Relaxed point defects in NbSi2 (P6222)

Each is one defect in a periodic cell, named by the atoms that it adds and removes. Nearby atoms may have rearranged, and its site needn't be the most stable one. Unless it was free, the lattice is the bulk crystal's, which may come from another functional.

One interstitial P atom (Nb24PSi48), relaxed in r2SCAN with the lattice free:
73
Lattice="4.808 8.3276 0 4.8255 -8.3377 0 0 0 -13.2473" pbc="T T T"
Si 3.518 -4.847 -11.074
Si 6.096 -3.451 -11.119
Nb 3.605 -2.094 -11.052
Nb 8.411 -2.081 -11.08
Si 5.946 -0.674 -11.051
Si 3.667 0.648 -11.051
Nb 1.202 2.055 -11.08
Nb 6.008 2.068 -11.052
Si 3.517 3.425 -11.119
Si 6.096 4.821 -11.074
Si 1.128 -0.666 -11.048
Si 8.485 0.64 -11.048
Si 5.572 -4.755 -9.14
Si 4.042 4.729 -9.14
Nb 5.993 -2.108 -8.852
Si 3.648 -0.66 -8.861
Si 5.965 0.634 -8.861
Nb 3.62 2.082 -8.852
Si 3.485 -3.467 -8.808
Nb 1.218 -2.075 -8.839
Si 8.474 -0.69 -8.84
Si 1.139 0.665 -8.84
Nb 8.395 2.049 -8.839
Si 6.128 3.441 -8.808
P 7.219 -4.182 -7.728
Si 4.823 -7.014 -6.615
Nb 4.81 -4.156 -6.604
Si 2.384 -2.85 -6.594
Si 4.733 -1.305 -6.648
Nb 2.394 -0.038 -6.616
Nb 7.219 0.012 -6.616
Si 4.88 1.279 -6.648
Si 7.23 2.824 -6.594
Nb 4.803 4.131 -6.603
Si 4.79 6.988 -6.615
Si 6.892 -2.468 -6.316
Si 2.721 2.442 -6.316
Nb 5.996 -6.264 -4.375
Si 3.545 -4.833 -4.404
Nb 3.604 -2.096 -4.403
Si 1.129 -0.664 -4.407
Si 5.945 -0.643 -4.381
Si 3.669 0.618 -4.381
Si 8.484 0.638 -4.407
Nb 6.01 2.07 -4.403
Si 6.069 4.807 -4.404
Nb 3.617 6.238 -4.375
Si 6.025 -3.574 -4.336
Si 3.588 3.548 -4.336
Si 6.075 -4.855 -2.176
Si 3.543 -3.517 -2.202
Nb 6.01 -2.095 -2.205
Si 3.658 -0.681 -2.193
Si 8.479 -0.667 -2.198
Si 1.134 0.641 -2.198
Si 5.955 0.655 -2.193
Nb 3.603 2.069 -2.205
Nb 8.417 2.067 -2.208
Si 6.07 3.491 -2.202
Si 3.538 4.829 -2.176
Nb 6.004 6.235 -2.208
Si 4.805 -7.03 -0.01
Nb 4.808 -4.178 -0.003
Si 7.23 -2.854 -0.032
Si 2.407 -2.848 -0.014
Si 4.805 -1.331 -0.006
Nb 2.398 -0.01 0
Nb 7.215 -0.016 0
Si 4.808 1.305 -0.006
Si 2.383 2.828 -0.032
Si 7.207 2.822 -0.014
Nb 4.806 4.152 -0.003
Si 4.808 7.005 -0.01
